Relaxed crystal structures

ZnSbAs (P41212), relaxed in r2SCAN:
{"group": "P4_12_12", "cell": {"a": 5.644, "c": 20.481}, "sites": [["Zn", "8b", 0.1595, 0.6527, 0.0581], ["As", "8b", 0.0144, 0.9822, 0.126], ["Sb", "8b", 0.8313, 0.321, 0.0521]]}

ZnSbAs (P41212), relaxed in r2SCAN:
{"group": "P4_12_12", "cell": {"a": 5.684, "c": 20.027}, "sites": [["Zn", "8b", 0.1423, 0.637, 0.0466], ["Sb", "8b", 0.009, 0.9798, 0.1265], ["As", "8b", 0.8348, 0.3199, 0.0505]]}

CdZnSb3As (P41), relaxed in r2SCAN:
{"group": "P4_1", "cell": {"a": 5.97, "c": 21.008}, "sites": [["Zn", "4a", 0.1778, 0.1451, 0.048], ["Cd", "4a", 0.6353, 0.6079, 0.9507], ["Sb", "4a", 0.0344, 0.4621, 0.1265], ["Sb", "4a", 0.9986, 0.4811, 0.8721], ["Sb", "4a", 0.8678, 0.818, 0.0505], ["As", "4a", 0.3134, 0.2978, 0.9459]]}

CdZnSb3As (P41), relaxed in r2SCANh:
{"group": "P4_1", "cell": {"a": 5.957, "c": 21.007}, "sites": [["Zn", "4a", 0.1777, 0.1459, 0.048], ["Cd", "4a", 0.6365, 0.6101, 0.9506], ["Sb", "4a", 0.0326, 0.4629, 0.1265], ["Sb", "4a", 0.9997, 0.4811, 0.8725], ["Sb", "4a", 0.8664, 0.8183, 0.0512], ["As", "4a", 0.3143, 0.2989, 0.9457]]}

BeZnSb4 (P41), relaxed in r2SCAN:
{"group": "P4_1", "cell": {"a": 5.813, "c": 20.48}, "sites": [["Zn", "4a", 0.1455, 0.1545, 0.053], ["Be", "4a", 0.6498, 0.6657, 0.9458], ["Sb", "4a", 0.0135, 0.4923, 0.1287], ["Sb", "4a", 0.9714, 0.535, 0.8772], ["Sb", "4a", 0.8248, 0.8317, 0.0447], ["Sb", "4a", 0.3433, 0.3631, 0.9536]]}

MgZnSb4 (P41), relaxed in r2SCAN:
{"group": "P4_1", "cell": {"a": 6.089, "c": 21.7}, "sites": [["Zn", "4a", 0.16, 0.1425, 0.053], ["Mg", "4a", 0.6483, 0.6321, 0.949], ["Sb", "4a", 0.0301, 0.474, 0.124], ["Sb", "4a", 0.9904, 0.4977, 0.8703], ["Sb", "4a", 0.8555, 0.8256, 0.0517], ["Sb", "4a", 0.313, 0.308, 0.9485]]}

CdZnSb3As (P41), relaxed in r2SCAN:
{"group": "P4_1", "cell": {"a": 5.929, "c": 21.328}, "sites": [["Zn", "4a", 0.135, 0.1287, 0.0514], ["Cd", "4a", 0.6513, 0.6486, 0.9539], ["Sb", "4a", 0.0159, 0.4826, 0.1215], ["Sb", "4a", 0.9813, 0.5032, 0.8683], ["As", "4a", 0.8421, 0.8243, 0.0549], ["Sb", "4a", 0.3079, 0.317, 0.9496]]}

CdZnSb3As (P21/c), relaxed in r2SCAN:
{"group": "P2_1/c", "cell": {"a": 10.149, "b": 8.498, "c": 8.865, "beta": 102.66}, "sites": [["Zn", "4e", 0.0866, 0.2508, 0.3941], ["Cd", "4e", 0.3988, 0.6137, 0.7269], ["Sb", "4e", 0.0523, 0.7403, 0.3903], ["Sb", "4e", 0.2375, 0.5076, 0.9365], ["Sb", "4e", 0.2475, 0.4996, 0.4333], ["As", "4e", 0.3809, 0.5687, 0.2173]]}

ZnSb2 (Pbca), relaxed in r2SCAN:
{"group": "Pbca", "cell": {"a": 19.826, "b": 8.491, "c": 8.843}, "sites": [["Zn", "8c", 0.0443, 0.2488, 0.3749], ["Zn", "8c", 0.1928, 0.5988, 0.6247], ["Sb", "8c", 0.0255, 0.7473, 0.3751], ["Sb", "8c", 0.1206, 0.5066, 0.8648], ["Sb", "8c", 0.1214, 0.5036, 0.3846], ["Sb", "8c", 0.1986, 0.5847, 0.1247]]}

ZnSb2 (C2/c), relaxed in r2SCAN:
{"group": "C2/c", "cell": {"a": 12.534, "b": 12.534, "c": 9.807, "beta": 108.62}, "sites": [["Zn", "8f", 0.1703, 0.0608, 0.4262], ["Zn", "8f", 0.4168, 0.8137, 0.4242], ["Sb", "4e", 0, 0.9496, 0.25], ["Sb", "4e", 0, 0.4259, 0.25], ["Sb", "8f", 0.2611, 0.688, 0.2481], ["Sb", "8f", 0.9203, 0.8126, 0.4273], ["Sb", "8f", 0.1684, 0.5633, 0.4238]]}
